Relaxed surfaces of CaNd3Te4 (Cmmm)

Miller indices refer to the conventional cell with roughly a = 12.7 Å, b = 9.0 Å, c = 4.5 Å. A slab's termination, or an adsorbate's site, needn't be the most stable one. Unless it was free, the lattice is the bulk crystal's, which may come from another functional.

A (021) slab (4 Ca, 12 Nd and 16 Te atoms), relaxed in r2SCAN:
32
Lattice="8.9852 0 0 0.0166 8.9852 0 0 0 25.1152" pbc="T T F"
Te 9 8.984 7.417
Te 4.561 0.049 7.492
Te 0.058 4.561 7.492
Te 4.522 4.514 7.648
Ca 6.787 6.774 7.953
Nd 2.211 2.207 8.076
Nd 6.87 2.263 8.053
Nd 2.276 6.866 8.053
Nd 0.121 0.121 10.664
Nd 4.451 0.054 10.705
Nd 0.063 4.45 10.705
Ca 4.566 4.558 10.816
Te 6.751 2.275 11.127
Te 2.287 6.746 11.127
Te 6.817 6.804 11.059
Te 2.346 2.342 11.158
Te 4.558 0.086 13.988
Te 4.499 4.491 13.957
Te 0.095 4.558 13.988
Te 0.028 0.028 14.057
Ca 2.279 2.275 14.299
Nd 6.783 2.382 14.411
Nd 2.395 6.778 14.411
Nd 6.724 6.712 14.451
Nd 4.634 4.626 17.039
Nd 8.96 4.57 17.063
Nd 4.586 8.952 17.063
Ca 0.059 0.059 17.162
Te 2.323 2.319 17.467
Te 6.788 2.272 17.623
Te 2.284 6.784 17.623
Te 6.847 6.834 17.698

A (100) slab (2 Ca, 6 Nd and 8 Te atoms), relaxed in r2SCAN with the first 8 atoms held:
16
Lattice="4.4779 0 0 0 9.031 0 0 0 25.0751" pbc="T T F"
Nd 0 0 10.967
Te 2.239 2.298 10.967
Ca 0 4.516 10.967
Te 2.239 6.733 10.967
Nd 2.239 2.258 14.141
Te 0 4.516 14.108
Nd 2.239 6.773 14.141
Te 0 0 14.175
Te 0 0 7.564
Te 0 4.516 7.641
Nd 2.239 2.177 7.984
Nd 2.239 6.854 7.984
Nd 0 4.516 17.102
Ca 0 0 17.208
Te 2.239 2.243 17.472
Te 2.239 6.788 17.472
